Relaxed surfaces of Ti2GeSi3 (C2)

Miller indices refer to the conventional cell with roughly a = 4.8 Å, b = 8.3 Å, c = 4.9 Å, beta = 119.4°. A slab's termination, or an adsorbate's site, needn't be the most stable one. Unless it was free, the lattice is the bulk crystal's, which may come from another functional.

A (110) slab (8 Ge, 24 Si and 16 Ti atoms), relaxed in r2SCAN with the first 20 atoms held:
48
Lattice="4.9284 0 0 2.3826 9.3405 0 0 0 29.7447" pbc="T T F"
Si 1.273 2.111 12.041
Si 2.464 6.781 12.041
Ti 3.737 2.766 12.372
Ti 4.928 7.436 12.372
Ti 1.273 4.635 13.317
Ti 2.464 9.305 13.317
Si 2.546 0.609 13.643
Si 3.737 5.279 13.643
Si 5.01 2.442 14.569
Si 6.201 7.112 14.569
Ge 2.546 3.041 14.872
Ge 3.737 7.711 14.872
Si 3.819 0.209 15.802
Si 5.01 4.879 15.802
Ti 1.355 0.864 16.133
Ti 2.546 5.534 16.133
Ti 3.819 2.733 17.078
Ti 5.01 7.404 17.078
Si 1.355 3.377 17.404
Si 2.546 8.047 17.404
Ge 6.318 7.054 7.577
Si 4.76 8.878 8.343
Si 3.557 4.045 8.474
Ti 6.088 4.722 8.65
Ti 7.269 9.298 8.68
Ti 3.614 6.562 9.457
Ti 2.457 1.867 9.552
Si 4.946 2.436 9.584
Si 6.096 7.183 10.008
Si 2.442 4.34 10.821
Si 3.674 9.025 10.814
Ge 3.74 0.285 11.11
Ge 4.89 4.933 11.095
Si 2.665 0.529 18.35
Si 3.842 5.217 18.359
Ge 5.12 1.123 18.619
Ge 6.275 5.832 18.71
Si 3.842 7.613 19.385
Si 2.671 2.996 19.462
Ti 5.135 3.605 19.974
Ti 6.311 8.329 20.065
Ti 1.471 0.844 20.808
Ti 2.73 5.486 20.837
Si 3.924 1.514 21.047
Si 5.244 5.953 21.4
Si 3.719 7.819 21.69
Si 2.096 3.188 21.846
Ge 4.268 4.043 22.74

A (110) slab (4 Ge, 12 Si and 8 Ti atoms), relaxed in r2SCAN with the first 8 atoms held:
24
Lattice="4.8198 0 0 -1.2181 4.7755 0 0 0 28.8154" pbc="T T F"
Ti 0.014 0.088 12.388
Si 3.601 2.316 12.713
Si 1.215 4.251 13.64
Ge 1.244 1.715 13.943
Si 3.674 3.649 14.872
Ti 3.648 1.099 15.204
Ti 1.227 3.025 16.149
Si 1.212 0.478 16.474
Si -0.062 2.483 7.52
Ti 4.813 0.009 7.75
Ti 2.375 1.931 8.62
Si 1.198 4.204 8.676
Si -0.006 1.333 9.896
Ge 3.618 3.558 10.175
Si 2.468 0.721 11.067
Ti 1.205 2.95 11.432
Si 3.65 2.404 17.415
Ge 2.483 4.647 17.718
Si 1.28 1.811 18.608
Ti 0.065 4.051 18.935
Ti 3.64 1.214 19.927
Si 2.343 3.408 20.172
Si 1.188 0.986 20.98
Ge -0.507 3.366 21.62

A (13-1) slab (5 Ge, 15 Si and 10 Ti atoms), relaxed in r2SCAN with the first 10 atoms held:
30
Lattice="4.9238 0 0 1.3604 7.577 0 0 0 24.5837" pbc="T T F"
Si 2.462 0.385 10.27
Ti 1.274 2.912 10.272
Si 4.924 1.547 12.035
Ti 3.736 4.052 12.004
Ge 2.548 6.57 11.991
Si 2.462 1.887 12.551
Si 1.274 4.439 12.59
Ti 5.01 6.966 12.593
Ti 1.188 0.529 14.324
Ge 4.924 3.047 14.311
Ge 1.393 6.185 7.237
Si 3.754 1.039 7.445
Ti 2.521 3.553 7.453
Si 1.309 1.332 7.955
Si 5.014 4.077 7.984
Ti 3.823 6.428 8.023
Ge 3.738 2.499 9.631
Ti 0.006 0 9.697
Si 2.487 5.091 9.705
Si 4.981 5.397 10.203
Si 3.763 5.632 14.399
Ti 2.465 3.434 14.84
Si 1.318 5.921 14.845
Si 3.642 0.927 14.954
Ti 4.936 4.604 16.572
Si 1.17 2.169 16.671
Ge 3.761 6.984 16.77
Si 3.633 2.436 17.108
Ti 6.239 7.489 17.092
Si 2.437 4.783 17.166

A (130) slab (5 Ge, 15 Si and 10 Ti atoms), relaxed in r2SCAN with the first 12 atoms held:
30
Lattice="4.9284 0 0 -1.3545 7.5721 0 0 0 24.6236" pbc="T T F"
Si 0 1.548 10.314
Ti 1.191 4.052 10.283
Ge 2.383 6.567 10.27
Si 1.273 0.129 11.99
Si 2.464 2.679 12.029
Ti 3.656 5.205 12.032
Ti 3.737 0.533 12.603
Ge 0 3.049 12.59
Si 1.191 5.602 12.634
Si 2.464 4.182 14.309
Si 3.656 6.732 14.349
Ti 1.273 1.686 14.351
Si 3.641 2.11 7.473
Ti -0.05 4.748 7.501
Si 1.115 7.254 7.453
Ge 1.192 2.503 7.879
Si 2.403 5.194 7.982
Ti -1.329 7.551 8.039
Si 3.66 3.614 9.625
Ti 2.447 1.17 9.741
Si -0.058 6.216 9.759
Ti 0.007 4.574 14.925
Ge 1.176 7.094 14.882
Si 3.733 2.146 15.042
Si 0.073 0.55 16.6
Si 1.374 3.234 16.594
Ti 2.484 5.735 16.59
Ti 2.526 1.018 17.164
Si 0.041 6.084 17.188
Ge 3.819 3.578 17.382

A (001) slab (4 Ge, 12 Si and 8 Ti atoms), relaxed in r2SCAN with the first 12 atoms held:
24
Lattice="4.8198 0 0 -2.3881 4.1865 0 0 0 29.7161" pbc="T T F"
Si 3.646 0.676 11.64
Ti 1.211 2.091 11.64
Ge -1.205 3.494 11.64
Si -0.033 1.411 13.785
Si 2.425 2.783 13.785
Ti 0.025 4.177 13.785
Ge 2.397 1.397 15.931
Si 0.04 2.766 15.931
Ti 2.424 4.18 15.931
Si 1.207 0.685 18.076
Ti 3.627 2.079 18.076
Si 1.18 3.5 18.076
Ge 2.273 1.377 7.207
Ti 4.789 0.002 7.401
Si 0.128 2.877 7.441
Ti 3.596 2.087 9.442
Si 1.215 0.721 9.471
Si 1.188 3.514 9.53
Si 3.634 0.661 20.208
Ge -1.212 3.477 20.234
Ti 1.215 2.081 20.259
Si -0.12 1.343 22.335
Si 2.504 2.78 22.415
Ti 0.035 4.179 22.362

A (010) slab (4 Ge, 12 Si and 8 Ti atoms), relaxed in r2SCAN with the first 10 atoms held:
24
Lattice="4.8415 0 0 2.4161 4.2903 0 0 0 30.6996" pbc="T T F"
Ti 3.629 2.145 12.239
Si 0 0 12.96
Si 1.208 2.145 13.577
Ti 2.421 0 14.312
Si 3.629 2.145 15.014
Ge 0 0 15.686
Ti 1.208 2.145 16.406
Si 2.421 0 17.128
Si 3.629 2.145 17.745
Ti 0 0 18.48
Ge 0 0 7.43
Ti 1.208 2.145 8.167
Si 2.421 0 8.761
Si 3.629 2.145 9.265
Ti 0 0 10.192
Si 1.208 2.145 10.88
Ge 2.421 0 11.493
Si 1.208 2.145 19.205
Ge 2.421 0 19.844
Ti 3.629 2.145 20.492
Si 0 0 21.568
Si 1.208 2.145 21.909
Ti 2.421 0 22.586
Si 3.629 2.145 23.137

A (11-1) slab (8 Ge, 24 Si and 16 Ti atoms), relaxed in r2SCAN with the first 20 atoms held:
48
Lattice="4.9238 0 0 -2.3757 9.3422 0 0 0 29.7558" pbc="T T F"
Ge 2.376 3.037 12.066
Ge 1.188 7.708 12.066
Ti -0.086 3.68 12.391
Ti -1.274 8.351 12.391
Ti 3.563 0.859 13.328
Ti 2.376 5.53 13.328
Si 1.102 1.485 13.645
Si -0.086 6.156 13.645
Si 3.563 3.371 14.599
Si 2.376 8.042 14.599
Si 1.102 3.922 14.878
Si -0.086 8.593 14.878
Ge -0.173 1.132 15.83
Ge -1.36 5.803 15.83
Ti 2.289 1.775 16.155
Ti 1.102 6.446 16.155
Ti -0.173 3.625 17.091
Ti -1.36 8.296 17.091
Si 2.289 4.252 17.409
Si 1.102 8.923 17.409
Si 2.344 7.976 7.731
Ge 1.338 0.52 8.13
Ge 0.109 4.927 8.307
Ti 3.744 0.879 8.716
Ti 2.52 5.637 8.677
Ti 0.048 7.45 9.445
Ti 1.191 2.75 9.574
Si 3.649 3.356 9.655
Si 2.516 8.104 10.053
Si 2.345 0.605 10.806
Si 1.17 5.27 10.811
Si -0.085 1.151 11.117
Si -1.256 5.824 11.094
Si 0.98 1.452 18.379
Si -0.148 6.144 18.367
Si 3.463 2.01 18.656
Si 2.318 6.695 18.702
Ge -0.221 8.548 19.446
Ge 1.019 3.908 19.635
Ti 3.486 4.53 19.832
Ti 2.241 9.245 20.077
Ti 2.134 1.699 20.851
Ti 0.991 6.361 20.89
Si -0.375 2.432 21.134
Si -1.524 6.728 21.405
Si -0.03 8.663 21.794
Si 2.188 4.112 22.131
Si -0.365 4.666 22.329

A (100) slab (5 Ge, 15 Si and 10 Ti atoms), relaxed in r2SCAN:
30
Lattice="4.9284 0 0 0 8.3355 0 0 0 23.1292" pbc="T T F"
Ge 4.56 5.767 7.259
Ti 4.908 0.065 7.417
Ti 2.428 2.057 7.428
Si 4.895 2.672 7.368
Si 2.414 7.816 7.449
Si 1.912 4.57 7.474
Ti 3.726 4.176 9.377
Ti 1.26 6.264 9.399
Si 3.725 6.988 9.446
Si 1.273 0.73 9.493
Ge 3.739 1.359 9.492
Si 1.248 3.359 9.521
Ti 2.546 0 11.565
Ti 0.082 2.096 11.565
Si 2.546 2.87 11.565
Si 0.082 4.879 11.565
Ge 2.546 5.552 11.565
Si 0.082 7.556 11.565
Si 3.819 0.73 13.636
Ge 1.353 1.359 13.637
Si 3.844 3.359 13.609
Ti 3.831 6.264 13.73
Si 1.367 6.988 13.683
Ti 1.366 4.176 13.752
Ti 0.183 0.065 15.712
Ti 2.663 2.057 15.702
Si 3.18 4.57 15.655
Si 2.677 7.816 15.68
Si 0.197 2.672 15.761
Ge 0.532 5.767 15.871

A (021) slab (5 Ge, 15 Si and 10 Ti atoms), relaxed in r2SCAN with the first 10 atoms held:
30
Lattice="4.8415 0 0 -0.0046 5.9814 0 0 0 28.6341" pbc="T T F"
Si 3.629 2.052 12.298
Ge 2.416 5.026 12.316
Si 1.208 1.051 13.329
Si 4.837 4.021 13.35
Ti 3.629 0.081 14.328
Ti 2.416 3.079 14.32
Ge 4.837 2.122 15.305
Si 1.203 5.13 15.288
Si 2.416 1.117 16.34
Si 3.624 4.129 16.318
Si 1.344 5.754 7.24
Si 0.067 3.756 7.385
Ti 2.451 3.077 8.312
Ti 3.662 5.785 8.413
Ge 0.038 1.911 9.171
Si 1.258 4.97 9.479
Si 2.44 1.011 10.31
Si 3.689 3.915 10.348
Ti 4.834 0.023 11.347
Ti 1.196 2.992 11.301
Ti 4.84 0.16 17.321
Ti 1.203 3.154 17.327
Si 3.63 2.212 18.295
Ge 2.41 5.173 18.315
Si 1.202 1.265 19.311
Si -0.002 4.14 19.451
Ti 3.645 0.292 20.258
Ti 2.445 3.231 20.313
Si 1.203 5.559 21.103
Ge 0.166 2.292 21.379

A (10-1) slab (5 Ge, 15 Si and 10 Ti atoms), relaxed in r2SCAN:
30
Lattice="4.9238 0 0 0 8.3355 0 0 0 23.1371" pbc="T T F"
Ge 0.055 5.66 7.244
Si 2.524 0.515 7.405
Si 0.311 2.58 7.373
Ti 2.499 6.27 7.438
Ti 0.029 8.311 7.422
Si 2.906 3.688 7.455
Ti 3.662 2.09 9.428
Ti 1.198 4.168 9.388
Ge 1.217 1.351 9.476
Si 3.686 4.954 9.481
Si 1.161 6.992 9.468
Si 3.636 7.574 9.478
Si 4.838 0.738 11.569
Si 2.376 2.823 11.569
Si 4.838 3.425 11.569
Ge 2.376 5.492 11.569
Ti 4.838 6.269 11.569
Ti 2.376 8.319 11.569
Ge 3.534 1.351 13.661
Ti 1.089 2.09 13.709
Ti 3.553 4.168 13.749
Si 1.066 4.954 13.656
Si 3.59 6.992 13.669
Si 1.115 7.574 13.659
Si 2.228 0.515 15.732
Si 1.845 3.688 15.682
Ti 2.253 6.27 15.699
Ti 4.722 8.311 15.715
Si 4.44 2.58 15.765
Ge 4.696 5.66 15.893
